Relaxed structures from a DFT study of Hf on Ge's site in GeSi3 (P-4m2)

They can include metastable forms and reference structures, such as a clean host or a free molecule. Learned potentials proposed many of the starting structures, and made any amorphous part.

A periodic cell (Ge23HfSi72, charge +1, atomic moments summing to 0.4 μB), relaxed in r2SCAN:
96
Lattice="7.7711 0 -10.9852 3.8855 11.6566 -5.4926 7.7711 3.8855 10.9852" pbc="T T T"
Si 9.71 9.696 -13.717
Si 9.726 7.756 -12.386
Si 9.723 11.647 -12.393
Si 13.603 11.645 -12.394
Ge 11.666 7.757 -10.984
Ge 11.663 11.647 -10.989
Si 7.775 1.846 -9.613
Si 7.78 5.783 -9.595
Si 11.666 5.814 -9.586
Si 7.853 9.69 -9.641
Si 11.672 9.704 -9.592
Si 15.478 13.595 -9.638
Si 9.707 1.907 -8.269
Si 9.72 5.804 -8.252
Si 5.925 9.717 -8.311
Si 9.742 9.702 -8.234
Si 13.61 9.707 -8.243
Si 13.588 13.594 -8.228
Si 5.845 3.866 -6.918
Si 9.711 3.856 -6.921
Si 5.852 7.749 -6.91
Si 9.711 7.751 -6.913
Si 13.602 7.763 -6.906
Si 9.742 11.65 -6.902
Si 13.612 11.646 -6.899
Si 5.852 11.748 -6.853
Ge 7.78 3.866 -5.508
Ge 11.658 3.893 -5.522
Ge 7.784 7.772 -5.487
Ge 11.653 7.768 -5.516
Ge 7.811 11.649 -5.5
Ge 11.676 11.649 -5.495
Ge 15.545 11.657 -5.485
Ge 3.893 7.674 -5.412
Si 3.906 1.938 -4.104
Si 7.776 1.931 -4.098
Si 7.779 5.811 -4.107
Si 11.643 5.831 -4.118
Si 7.776 9.715 -4.086
Si 11.658 9.702 -4.103
Si 15.542 9.701 -4.097
Si 11.664 13.591 -4.097
Si 15.551 13.603 -4.092
Si 3.896 5.738 -4.037
Si 3.896 9.842 -4.013
Si 5.839 1.935 -2.751
Si 1.968 1.951 -2.779
Si 9.715 5.822 -2.757
Si 13.579 5.838 -2.786
Si 13.597 9.707 -2.754
Si 9.723 13.593 -2.754
Si 13.605 13.596 -2.756
Si 5.859 5.817 -2.735
Si 5.848 9.689 -2.723
Si 9.724 9.703 -2.749
Si 17.47 9.7 -2.737
Si 1.944 3.868 -1.403
Si 5.826 3.87 -1.401
Si 9.702 3.885 -1.408
Si 13.599 3.982 -1.359
Si 5.843 7.755 -1.388
Si 9.721 7.76 -1.409
Si 13.606 7.761 -1.419
Si 9.717 11.653 -1.414
Si 13.606 11.654 -1.417
Ge 3.885 3.872 -0.001
Ge 7.766 3.877 -0.002
Ge 11.636 3.883 -0.008
Ge 15.539 7.696 -0.006
Ge 7.789 7.757 0.004
Ge 11.667 7.752 -0.014
Ge 7.776 11.635 -0.017
Ge 11.662 11.632 -0.01
Ge 15.546 11.607 -0.02
Si 3.893 1.929 1.399
Si 7.779 5.815 1.401
Si 11.659 5.819 1.401
Si 7.777 9.706 1.398
Si 11.661 9.694 1.387
Si 11.663 13.594 1.374
Si 5.838 5.82 2.741
Si 9.718 5.823 2.744
Si 13.618 5.801 2.718
Si 9.727 9.702 2.73
Si 13.601 9.69 2.721
Si 9.635 13.607 2.682
Si 5.838 3.876 4.079
Si 9.72 3.877 4.082
Si 9.715 7.767 4.086
Si 9.707 11.641 4.082
Hf 11.669 13.989 4.405
Ge 7.777 3.898 5.485
Ge 11.664 3.887 5.476
Ge 11.672 7.747 5.461
Ge 7.771 7.763 5.483
Si 7.775 5.831 6.896

A periodic cell (Ge11HfSi36), relaxed in r2SCAN:
48
Lattice="-3.8855 -7.7711 -5.4926 3.8855 -7.7711 5.4926 -7.7711 3.8855 5.4926" pbc="T T T"
Hf -3.863 -7.742 -5.39
Si -1.931 -9.726 -2.671
Si -5.878 -5.787 -2.673
Si -1.924 -5.761 -2.67
Si -1.948 -11.671 -1.369
Si -5.844 -7.76 -1.376
Si -1.946 -7.742 -1.391
Si -5.866 -3.853 -1.346
Si -1.952 -3.836 -1.343
Ge -3.899 -11.649 0.019
Ge -0.005 -11.642 0
Ge -0.018 -7.75 0.019
Ge -3.884 -7.74 0.002
Ge -7.806 -3.859 0.05
Ge -3.903 -3.87 0.041
Ge 0 -3.857 0.008
Si -3.878 -9.683 1.379
Si -0.025 -9.701 1.39
Si -7.802 -5.825 1.42
Si -3.901 -5.818 1.423
Si -0.024 -5.808 1.392
Si -7.804 -1.905 1.421
Si -3.903 -1.927 1.423
Si -0.013 -13.403 1.585
Si -0.024 -2.083 1.579
Si -5.815 -9.674 2.703
Si 1.906 -9.739 2.728
Si 1.91 -5.791 2.726
Si -1.959 -9.71 2.756
Si -5.852 -5.819 2.759
Si -1.955 -5.813 2.764
Si -2.001 -1.964 2.827
Si -5.852 -1.928 2.76
Si -5.742 -11.646 3.958
Si 1.856 -7.769 3.99
Si -5.839 -7.77 4.084
Si -1.957 -7.767 4.087
Si -5.851 -3.876 4.099
Si -1.988 -3.901 4.146
Si -5.838 0.02 4.086
Ge -3.9 -7.759 5.488
Ge -0.012 -7.773 5.488
Ge -3.927 -3.895 5.531
Ge -3.91 0.011 5.507
Si -3.912 -5.842 6.904
Si 0.007 -5.835 6.88
Si -3.905 -1.931 6.896
Si -1.932 -5.849 8.197

A periodic cell (Ge23HfSi72), relaxed in r2SCAN:
96
Lattice="7.7711 0 -10.9852 3.8855 11.6566 -5.4926 7.7711 3.8855 10.9852" pbc="T T T"
Si 9.716 5.832 -13.724
Si 9.692 9.69 -13.686
Si 9.704 7.754 -12.359
Si 13.588 11.649 -12.387
Si 9.715 11.658 -12.376
Hf 7.769 0.003 -10.974
Ge 7.774 3.926 -10.987
Ge 7.769 7.763 -10.978
Ge 11.663 7.772 -10.975
Ge 11.655 11.657 -10.973
Si 7.772 5.845 -9.569
Si 11.658 5.831 -9.572
Si 7.783 9.704 -9.602
Si 11.659 9.714 -9.572
Si 15.531 13.578 -9.603
Si 7.778 2.089 -9.457
Si 5.852 9.693 -8.268
Si 5.808 1.969 -8.195
Si 9.744 1.969 -8.191
Si 5.832 5.83 -8.23
Si 9.717 5.829 -8.227
Si 9.71 9.726 -8.238
Si 13.606 9.72 -8.235
Si 5.969 11.659 -7.001
Si 5.822 3.905 -6.869
Si 9.743 3.903 -6.856
Si 5.836 7.773 -6.892
Si 9.706 7.783 -6.905
Si 13.6 7.777 -6.897
Si 9.745 11.663 -6.883
Si 13.614 11.661 -6.891
Ge 3.89 0.005 -5.482
Ge 3.887 3.898 -5.488
Ge 7.779 3.888 -5.482
Ge 11.68 3.901 -5.461
Ge 3.888 7.738 -5.497
Ge 7.775 7.77 -5.487
Ge 11.645 7.791 -5.512
Ge 7.813 11.658 -5.474
Ge 11.681 11.659 -5.481
Ge 15.551 11.652 -5.485
Si 7.774 1.945 -4.08
Si 3.903 1.963 -4.106
Si 3.886 5.816 -4.078
Si 7.774 5.828 -4.079
Si 11.65 5.867 -4.1
Si 7.774 9.707 -4.081
Si 11.661 9.714 -4.086
Si 15.545 9.709 -4.083
Si 11.66 13.6 -4.081
Si 15.547 13.593 -4.084
Si 3.888 9.572 -3.966
Si 1.969 1.969 -2.776
Si 13.584 5.863 -2.775
Si 5.829 1.946 -2.739
Si 9.719 1.946 -2.741
Si 5.831 5.835 -2.735
Si 9.718 5.834 -2.738
Si 5.853 9.683 -2.705
Si 9.719 9.713 -2.742
Si 13.602 9.718 -2.74
Si 13.605 13.602 -2.741
Si 13.458 3.891 -1.517
Si 1.947 3.889 -1.4
Si 5.82 3.889 -1.398
Si 9.686 3.889 -1.394
Si 5.858 7.757 -1.361
Si 9.72 7.773 -1.393
Si 13.6 7.778 -1.397
Si 9.711 11.657 -1.404
Si 13.6 11.659 -1.399
Ge 3.882 3.892 0.006
Ge 7.753 3.885 0.012
Ge 11.618 3.887 0.014
Ge 7.794 7.758 0.033
Ge 11.661 7.776 0.009
Ge 7.759 11.643 -0.015
Ge 11.654 11.656 -0.001
Si 3.887 1.952 1.411
Si 7.781 5.818 1.425
Si 11.661 5.834 1.411
Si 7.778 9.715 1.41
Si 11.662 9.718 1.41
Si 11.66 13.597 1.4
Si 9.694 13.578 2.712
Si 5.83 1.947 2.752
Si 5.831 5.829 2.755
Si 9.723 5.826 2.76
Si 9.719 9.718 2.753
Si 5.834 3.888 4.098
Si 9.723 3.885 4.099
Si 9.716 7.774 4.093
Si 9.714 11.661 4.091
Ge 7.777 3.887 5.497
Ge 7.772 7.772 5.492
Si 7.776 5.832 6.894

A periodic cell (Ge11HfSi36, charge +1, atomic moments summing to 0.6 μB), relaxed in r2SCAN:
48
Lattice="-3.8855 -7.7711 -5.4926 3.8855 -7.7711 5.4926 -7.7711 3.8855 5.4926" pbc="T T T"
Si -2.004 -9.723 -2.739
Si -5.925 -5.786 -2.674
Si -1.986 -5.767 -2.744
Si -1.961 -11.662 -1.378
Si -5.856 -7.758 -1.373
Si -1.961 -7.739 -1.422
Si -1.984 -3.86 -1.362
Si -5.9 -3.843 -1.353
Ge -3.901 -11.649 0.021
Ge -0.012 -7.761 0.008
Ge -3.885 -7.733 -0.022
Ge -0.017 -3.98 -0.008
Ge -7.88 -3.855 -0.008
Ge -3.934 -3.869 0.027
Hf -11.008 -3.871 0.516
Si -3.853 -9.664 1.37
Si -7.835 -5.82 1.397
Si -3.9 -5.817 1.417
Si -7.831 -1.9 1.397
Si -3.924 -1.923 1.416
Si -0.131 -13.317 1.526
Si 0.039 -9.653 1.474
Si 0.029 -5.879 1.474
Si -0.158 -2.186 1.51
Si -5.805 -9.635 2.651
Si -5.863 -5.803 2.734
Si -5.874 -1.941 2.737
Si -1.942 -9.691 2.755
Si 1.994 -9.651 2.841
Si 1.992 -5.891 2.844
Si -1.947 -5.828 2.765
Si -2.049 -1.973 2.837
Si -5.818 -11.635 3.824
Si -1.882 -7.765 4.116
Si -5.824 -7.749 4.07
Si -5.851 -3.876 4.092
Si -5.86 0.003 4.075
Si -1.987 -3.917 4.157
Si 2.285 -7.782 4.339
Ge -3.872 -7.753 5.465
Ge 0.133 -7.782 5.458
Ge -7.763 -7.653 5.474
Ge -3.93 -3.897 5.526
Ge -3.934 0.007 5.49
Si -3.922 -5.851 6.904
Si 0.001 -5.859 6.866
Si -3.917 -1.928 6.898
Si -1.94 -5.874 8.156

A periodic cell (Ge11HfSi36, charge +1, atomic moments summing to 0.6 μB), relaxed in r2SCAN:
48
Lattice="-3.8855 -7.7711 -5.4926 3.8855 -7.7711 5.4926 -7.7711 3.8855 5.4926" pbc="T T T"
Si -3.879 -5.792 -3.795
Si -5.881 -5.8 -2.644
Si -1.977 -11.66 -1.47
Si -5.821 -7.786 -1.365
Si -1.912 -7.796 -1.381
Si -1.885 -3.858 -1.354
Si -5.79 -3.85 -1.347
Ge -0.041 -11.695 -0.016
Ge -7.757 -7.797 0.034
Ge -3.863 -7.774 0.008
Ge -3.842 -3.883 0.026
Ge -7.683 -3.896 0.067
Si 0.041 -1.517 1.168
Si -3.854 -9.739 1.39
Si -0.002 -9.745 1.385
Si -7.748 -5.856 1.433
Si -3.873 -5.845 1.415
Si -0.009 -5.756 1.366
Si -3.863 -1.951 1.433
Si -7.749 -1.947 1.434
Si -5.781 -9.804 2.746
Si 1.905 -5.879 2.73
Si -9.747 -5.767 2.659
Si -1.925 -5.81 2.738
Si -1.847 -1.859 2.657
Si -1.929 -9.72 2.753
Si -5.817 -5.884 2.768
Si -5.806 -1.991 2.768
Si -9.63 -1.922 2.846
Si 1.786 -7.931 4.023
Si -1.892 -3.833 4.024
Si -5.633 -11.843 4.061
Si -5.819 -7.862 4.111
Si -1.953 -7.767 4.071
Si -5.804 -3.935 4.105
Si -5.796 -0.044 4.096
Hf -7.749 -10.745 4.878
Ge -3.873 -7.805 5.488
Ge -0.049 -7.81 5.497
Ge -7.742 -3.875 5.495
Ge -3.83 -3.9 5.456
Ge 0.009 -3.897 5.47
Ge -7.714 0.187 5.502
Si 0.055 -5.856 6.848
Si -3.841 -5.851 6.857
Si -3.879 -1.998 6.917
Si -5.816 -5.913 8.149
Si -1.873 -5.929 8.165

A periodic cell (Ge11HfSi36, atomic moments summing to 1 μB), relaxed in r2SCAN:
48
Lattice="-3.8855 -7.7711 -5.4926 3.8855 -7.7711 5.4926 -7.7711 3.8855 5.4926" pbc="T T T"
Hf -3.939 -7.712 -5.407
Si -1.934 -9.716 -2.688
Si -5.874 -5.796 -2.692
Si -1.91 -5.766 -2.678
Si -1.967 -11.669 -1.376
Si -5.822 -7.76 -1.387
Si -1.945 -7.744 -1.401
Si -5.849 -3.852 -1.348
Si -1.935 -3.832 -1.349
Ge -7.763 -7.765 0.02
Ge -0.02 -7.76 0.014
Ge -3.874 -7.747 -0.003
Ge -7.785 -3.863 0.04
Ge -3.885 -3.872 0.025
Si -3.89 -9.679 1.4
Si -0.035 -9.718 1.381
Si -7.796 -5.823 1.425
Si -3.906 -5.822 1.425
Si -0.033 -5.812 1.387
Si -7.787 -1.908 1.428
Si -3.9 -1.934 1.43
Si -0.001 -13.398 1.6
Si -0.016 -2.059 1.559
Si 1.897 -9.751 2.708
Si -5.823 -9.685 2.733
Si 1.894 -5.79 2.722
Si -1.956 -9.708 2.754
Si -5.852 -5.818 2.76
Si -1.958 -5.817 2.758
Si -1.982 -1.96 2.805
Si -5.844 -1.921 2.764
Si -5.763 -11.644 4.023
Si 1.828 -7.778 3.966
Si -5.835 -7.762 4.088
Si -1.961 -7.767 4.096
Si -5.854 -3.872 4.103
Si -1.995 -3.904 4.141
Si -5.813 0.019 4.101
Ge -7.784 -7.772 5.47
Ge -3.898 -7.76 5.491
Ge -0.017 -7.778 5.487
Ge -3.928 -3.89 5.532
Ge -0.026 -3.873 5.511
Ge -7.755 0.031 5.491
Si -3.906 -5.838 6.919
Si -0.009 -5.837 6.892
Si -3.908 -1.937 6.92
Si -1.938 -5.831 8.229

A periodic cell (Ge11HfSi36, charge +2), relaxed in HSE06:
48
Lattice="-3.8855 -7.7711 -5.4926 3.8855 -7.7711 5.4926 -7.7711 3.8855 5.4926" pbc="T T T"
Si -5.782 -5.898 -2.778
Si -1.912 -9.708 -2.701
Si -1.956 -11.654 -1.389
Si -5.844 -7.774 -1.366
Si -1.945 -7.759 -1.393
Si -5.768 -3.916 -1.436
Si -1.992 -3.887 -1.431
Ge -3.889 -11.617 0.007
Ge -7.775 -7.731 0.044
Ge -3.881 -7.736 0
Ge -7.687 -3.88 0.001
Ge -3.884 -3.868 0.024
Ge -0.038 -3.932 0.034
Si 0.019 -13.79 1.302
Si -0.05 -9.76 1.373
Si -3.857 -9.67 1.378
Si -7.768 -5.793 1.424
Si -3.897 -5.812 1.409
Si -7.737 -1.926 1.404
Si -3.882 -1.919 1.423
Si -0.028 -5.872 1.453
Si -0.028 -1.843 1.587
Si 1.871 -9.703 2.725
Si -5.783 -9.62 2.711
Si -9.706 -1.998 2.682
Si -1.948 -9.724 2.762
Si -5.827 -5.769 2.763
Si -1.978 -5.817 2.773
Si -1.993 -1.966 2.831
Si -5.826 -1.895 2.766
Si -1.96 -7.766 4.095
Si -5.818 -7.713 4.089
Si 1.884 -7.621 4.143
Si -1.966 -3.91 4.147
Si -5.816 -3.84 4.11
Si -5.818 0.062 4.113
Si -5.764 -11.437 4.175
Hf -7.732 2.52 4.523
Ge -7.761 -7.887 5.456
Ge -3.893 -7.765 5.508
Ge -0.051 -7.765 5.513
Ge -7.768 -3.894 5.479
Ge -3.899 -3.859 5.542
Si -3.895 -5.815 6.912
Si 0.052 -5.792 6.874
Si -3.875 -1.912 6.914
Si -1.876 -5.764 8.212
Si -5.84 -1.888 8.209

A periodic cell (Ge11HfSi36, charge +1, net moment 1 μB), relaxed in HSE06:
48
Lattice="-3.8855 -7.7711 -5.4926 3.8855 -7.7711 5.4926 -7.7711 3.8855 5.4926" pbc="T T T"
Si -1.937 -9.687 -2.711
Si -5.788 -5.826 -2.72
Si -1.953 -11.64 -1.39
Si -5.841 -7.75 -1.368
Si -1.946 -7.74 -1.389
Si -5.814 -3.872 -1.388
Si -1.97 -3.866 -1.403
Ge -0.004 -11.764 -0.001
Ge -3.885 -11.616 0.011
Ge -7.776 -7.733 0.039
Ge -3.883 -7.74 0.011
Ge -7.745 -3.871 0.016
Ge -3.89 -3.854 0.035
Ge -0.014 -3.949 0.095
Si 0.01 -13.714 1.411
Si -0.07 -9.759 1.354
Si -3.877 -9.675 1.397
Si -7.779 -5.794 1.429
Si -3.894 -5.81 1.413
Si -7.774 -1.927 1.41
Si -3.876 -1.909 1.424
Si -0.012 -5.896 1.468
Si -0.008 -1.734 1.498
Si -5.805 -9.664 2.732
Si 1.851 -9.69 2.689
Si -9.715 -1.936 2.74
Si -1.957 -9.702 2.771
Si -5.832 -5.796 2.765
Si -1.972 -5.804 2.777
Si 1.941 -5.795 2.752
Si -5.837 -1.916 2.75
Si -1.955 -1.923 2.798
Si -5.817 -11.533 4.147
Si -1.945 -7.752 4.102
Si -5.834 -7.744 4.098
Si 1.961 -7.674 4.144
Si -5.819 -3.856 4.101
Si -1.944 -3.87 4.118
Si -5.814 0.027 4.091
Hf -7.738 2.321 4.409
Ge -3.892 -7.771 5.501
Ge -0.002 -7.77 5.488
Ge -7.77 -3.894 5.484
Ge -3.887 -3.851 5.515
Si -3.889 -5.816 6.872
Si 0.096 -5.81 6.851
Si -3.886 -1.915 6.911
Si -1.838 -5.789 8.168

A periodic cell (Ge11HfSi36), relaxed in HSE06:
48
Lattice="-3.8855 -7.7711 -5.4926 3.8855 -7.7711 5.4926 -7.7711 3.8855 5.4926" pbc="T T T"
Hf -3.863 -7.742 -5.39
Si -1.931 -9.726 -2.671
Si -5.878 -5.787 -2.673
Si -1.924 -5.761 -2.67
Si -1.948 -11.671 -1.369
Si -5.844 -7.76 -1.376
Si -1.946 -7.742 -1.391
Si -5.866 -3.853 -1.346
Si -1.952 -3.836 -1.343
Ge -3.899 -11.649 0.019
Ge -0.005 -11.642 0
Ge -0.018 -7.75 0.019
Ge -3.884 -7.74 0.002
Ge -7.806 -3.859 0.05
Ge -3.903 -3.87 0.041
Ge 0 -3.857 0.008
Si -3.878 -9.683 1.379
Si -0.025 -9.701 1.39
Si -7.802 -5.825 1.42
Si -3.901 -5.818 1.423
Si -0.024 -5.808 1.392
Si -7.804 -1.905 1.421
Si -3.903 -1.927 1.423
Si -0.013 -13.403 1.585
Si -0.024 -2.083 1.579
Si -5.815 -9.674 2.703
Si 1.906 -9.739 2.728
Si 1.91 -5.791 2.726
Si -1.959 -9.71 2.756
Si -5.852 -5.819 2.759
Si -1.955 -5.813 2.764
Si -2.001 -1.964 2.827
Si -5.852 -1.928 2.76
Si -5.742 -11.646 3.958
Si 1.856 -7.769 3.99
Si -5.839 -7.77 4.084
Si -1.957 -7.767 4.087
Si -5.851 -3.876 4.099
Si -1.988 -3.901 4.146
Si -5.838 0.02 4.086
Ge -3.9 -7.759 5.488
Ge -0.012 -7.773 5.488
Ge -3.927 -3.895 5.531
Ge -3.91 0.011 5.507
Si -3.912 -5.842 6.904
Si 0.007 -5.835 6.88
Si -3.905 -1.931 6.896
Si -1.932 -5.849 8.197

A periodic cell (Ge11HfSi36, charge -2), relaxed in HSE06:
48
Lattice="-3.8855 -7.7711 -5.4926 3.8855 -7.7711 5.4926 -7.7711 3.8855 5.4926" pbc="T T T"
Si -2.026 -9.673 -2.818
Si -2.044 -5.879 -2.818
Si -5.739 -5.797 -2.729
Si -1.894 -11.578 -1.422
Si -5.786 -7.761 -1.407
Si -1.91 -7.772 -1.427
Si -1.933 -3.977 -1.406
Si -5.852 -3.89 -1.355
Ge -3.816 -11.66 0.023
Ge -3.836 -7.763 0.012
Ge 0.015 -7.775 0.043
Ge -7.739 -7.749 -0.01
Ge -7.842 -3.863 0.011
Ge -3.874 -3.881 0.027
Ge 0.009 -3.838 0.041
Si -0.08 -13.825 1.217
Si -0.09 -1.73 1.247
Si 0.11 -9.752 1.439
Si -3.81 -9.707 1.419
Si -7.78 -5.809 1.413
Si -3.837 -5.827 1.433
Si -7.799 -1.937 1.428
Si 0.12 -5.817 1.462
Si -3.867 -1.992 1.505
Si -5.747 -9.733 2.757
Si -1.856 -9.743 2.771
Si -5.81 -5.832 2.763
Si -1.866 -5.829 2.788
Si -1.881 -1.973 2.782
Si -5.849 -1.937 2.786
Si 0.779 -7.782 3.287
Si -5.78 -7.787 4.093
Si -1.781 -7.792 4.123
Si -5.819 -3.887 4.118
Si -1.908 -3.895 4.146
Si -5.822 0.034 4.094
Si -6.001 -11.612 4.179
Hf 2.986 -7.809 4.734
Ge -7.726 -7.835 5.517
Ge -3.808 -7.775 5.488
Ge -3.87 -3.884 5.54
Ge 0.147 -7.785 5.691
Si -3.822 -5.849 6.909
Si -3.802 -1.905 6.899
Si 0.052 -5.79 6.984
Si -5.694 -5.919 8.323
Si -1.904 -5.761 8.28
Si -5.655 -1.88 8.347

A periodic cell (Ge11HfSi36, charge -4), relaxed in HSE06:
48
Lattice="-3.8855 -7.7711 -5.4926 3.8855 -7.7711 5.4926 -7.7711 3.8855 5.4926" pbc="T T T"
Si -2.044 -9.673 -2.839
Si -2.067 -5.88 -2.813
Si -5.761 -5.772 -2.737
Si -5.77 -7.753 -1.455
Si -1.906 -7.786 -1.452
Si -1.89 -11.569 -1.438
Si -1.93 -3.994 -1.404
Si -5.872 -3.874 -1.339
Ge -3.825 -11.683 0.01
Ge -3.83 -7.769 -0.007
Ge -7.707 -7.731 -0.039
Ge -7.881 -3.852 0.007
Ge -3.879 -3.889 0.034
Ge -0.004 -7.822 0.064
Ge 0.013 -3.888 0.062
Si -0.111 -13.822 1.218
Si -0.084 -1.725 1.154
Si -3.796 -9.713 1.397
Si -7.781 -5.806 1.405
Si -3.834 -5.832 1.43
Si -7.811 -1.931 1.437
Si 0.131 -9.781 1.477
Si 0.138 -5.858 1.464
Si -3.887 -2.04 1.551
Si -5.734 -9.711 2.745
Si -1.848 -1.985 2.749
Si -1.854 -9.74 2.771
Si -5.808 -5.829 2.762
Si -1.857 -5.838 2.788
Si -5.867 -1.943 2.815
Si 0.8 -7.705 3.263
Si -5.769 -7.772 4.099
Si -1.709 -7.795 4.133
Si -5.838 -3.89 4.133
Si -1.925 -3.896 4.132
Si -5.827 0.046 4.098
Si -6.071 -11.582 4.17
Hf 2.924 -7.764 4.728
Ge -7.723 -7.824 5.524
Ge -3.782 -7.764 5.494
Ge -3.874 -3.885 5.548
Ge 0.248 -7.835 5.726
Si -3.849 -5.838 6.931
Si -3.801 -1.883 6.883
Si 0.027 -5.809 6.977
Si -1.928 -5.737 8.292
Si -5.681 -5.877 8.404
Si -5.602 -1.91 8.373

A periodic cell (Ge11HfSi36, charge -3, net moment 1 μB), relaxed in HSE06:
48
Lattice="-3.8855 -7.7711 -5.4926 3.8855 -7.7711 5.4926 -7.7711 3.8855 5.4926" pbc="T T T"
Si -2.04 -9.674 -2.827
Si -2.064 -5.879 -2.819
Si -5.749 -5.781 -2.733
Si -1.891 -11.569 -1.424
Si -5.78 -7.757 -1.432
Si -1.91 -7.777 -1.444
Si -1.926 -3.995 -1.401
Si -5.865 -3.881 -1.345
Ge -3.823 -11.667 0.02
Ge -3.833 -7.763 0.001
Ge 0.005 -7.796 0.047
Ge -7.723 -7.743 -0.02
Ge -7.863 -3.855 0.013
Ge -3.876 -3.883 0.027
Ge 0.017 -3.869 0.055
Si -0.102 -13.828 1.209
Si -0.083 -1.728 1.19
Si -3.804 -9.705 1.411
Si -7.785 -5.808 1.411
Si -3.834 -5.827 1.431
Si -7.807 -1.933 1.439
Si 0.123 -9.761 1.46
Si 0.131 -5.84 1.464
Si -3.869 -2.012 1.526
Si -5.74 -9.721 2.753
Si -1.855 -9.741 2.772
Si -5.809 -5.832 2.76
Si -1.861 -5.831 2.787
Si -1.856 -1.979 2.764
Si -5.853 -1.936 2.797
Si 0.791 -7.758 3.256
Si -5.773 -7.778 4.097
Si -1.747 -7.791 4.127
Si -5.827 -3.888 4.12
Si -1.92 -3.894 4.142
Si -5.821 0.042 4.096
Si -6.037 -11.596 4.178
Hf 2.949 -7.79 4.721
Ge -7.721 -7.827 5.525
Ge -3.794 -7.773 5.493
Ge -3.876 -3.883 5.549
Ge 0.198 -7.81 5.698
Si -3.838 -5.846 6.922
Si -3.806 -1.894 6.901
Si 0.04 -5.801 6.979
Si -1.917 -5.748 8.285
Si -5.683 -5.906 8.372
Si -5.631 -1.894 8.372

A periodic cell (Ge11HfSi36, charge -1, net moment 1 μB), relaxed in HSE06:
48
Lattice="-3.8855 -7.7711 -5.4926 3.8855 -7.7711 5.4926 -7.7711 3.8855 5.4926" pbc="T T T"
Si -2.028 -9.723 -2.725
Si -2.021 -5.751 -2.719
Si -5.947 -5.774 -2.65
Si -1.938 -11.667 -1.393
Si -5.845 -7.758 -1.393
Si -1.965 -7.735 -1.443
Si -5.922 -3.83 -1.354
Si -1.975 -3.848 -1.355
Ge -3.893 -11.656 0.012
Ge -0.032 -7.759 0.021
Ge -3.879 -7.717 -0.024
Ge -3.941 -3.865 0.036
Ge -0.008 -3.946 0.029
Ge -7.898 -3.847 0.004
Hf -10.924 -3.865 0.499
Si -3.838 -9.661 1.342
Si -7.856 -5.813 1.395
Si -3.908 -5.816 1.421
Si -7.863 -1.903 1.406
Si -3.934 -1.921 1.418
Si -0.17 -13.396 1.525
Si 0.051 -9.659 1.457
Si 0.038 -5.866 1.458
Si -0.196 -2.096 1.504
Si -5.789 -9.625 2.629
Si -5.879 -5.815 2.745
Si -5.893 -1.932 2.749
Si -1.933 -9.683 2.754
Si -1.942 -5.841 2.77
Si 1.99 -9.639 2.86
Si 1.996 -5.906 2.85
Si -2.069 -1.994 2.866
Si -5.809 -11.639 3.766
Si -5.82 -7.762 4.073
Si -1.853 -7.771 4.116
Si -5.872 -3.877 4.093
Si -5.858 0.016 4.078
Si -2.009 -3.937 4.162
Si 2.35 -7.777 4.327
Ge -3.856 -7.764 5.472
Ge 0.182 -7.804 5.452
Ge -7.755 -7.681 5.509
Ge -3.951 -3.906 5.544
Ge -3.917 0.015 5.492
Si 0.011 -5.872 6.837
Si -3.933 -5.857 6.902
Si -3.917 -1.925 6.887
Si -1.928 -5.888 8.134

A periodic cell (Ge11HfSi36, charge +2), relaxed in DD-RSH-CAM:
48
Lattice="-3.8855 -7.7711 -5.4926 3.8855 -7.7711 5.4926 -7.7711 3.8855 5.4926" pbc="T T T"
Si -5.77 -5.899 -2.786
Si -1.913 -9.708 -2.701
Si -1.954 -11.653 -1.392
Si -5.845 -7.772 -1.373
Si -1.946 -7.755 -1.403
Si -5.766 -3.92 -1.443
Si -1.99 -3.885 -1.437
Ge -3.888 -11.616 0.008
Ge -7.776 -7.73 0.044
Ge -3.881 -7.734 -0.003
Ge -7.684 -3.877 0.002
Ge -3.883 -3.867 0.023
Ge -0.041 -3.939 0.039
Si 0.019 -13.82 1.285
Si -0.051 -9.764 1.375
Si -3.855 -9.667 1.381
Si -7.769 -5.791 1.43
Si -3.899 -5.811 1.414
Si -7.741 -1.923 1.412
Si -3.882 -1.918 1.43
Si -0.029 -5.879 1.461
Si -0.03 -1.846 1.591
Si 1.867 -9.697 2.728
Si -5.781 -9.616 2.71
Si -9.717 -1.995 2.674
Si -1.948 -9.726 2.762
Si -5.828 -5.767 2.764
Si -1.98 -5.819 2.773
Si -1.994 -1.968 2.833
Si -5.827 -1.891 2.768
Si -1.961 -7.767 4.091
Si -5.821 -7.711 4.087
Si 1.889 -7.614 4.145
Si -1.966 -3.913 4.143
Si -5.815 -3.837 4.104
Si -5.822 0.068 4.11
Si -5.764 -11.431 4.173
Hf -7.73 2.518 4.523
Ge -7.761 -7.898 5.462
Ge -3.895 -7.763 5.511
Ge -0.05 -7.764 5.514
Ge -7.769 -3.897 5.477
Ge -3.899 -3.859 5.544
Si -3.895 -5.814 6.922
Si 0.058 -5.791 6.88
Si -3.874 -1.911 6.92
Si -1.871 -5.758 8.212
Si -5.839 -1.885 8.21
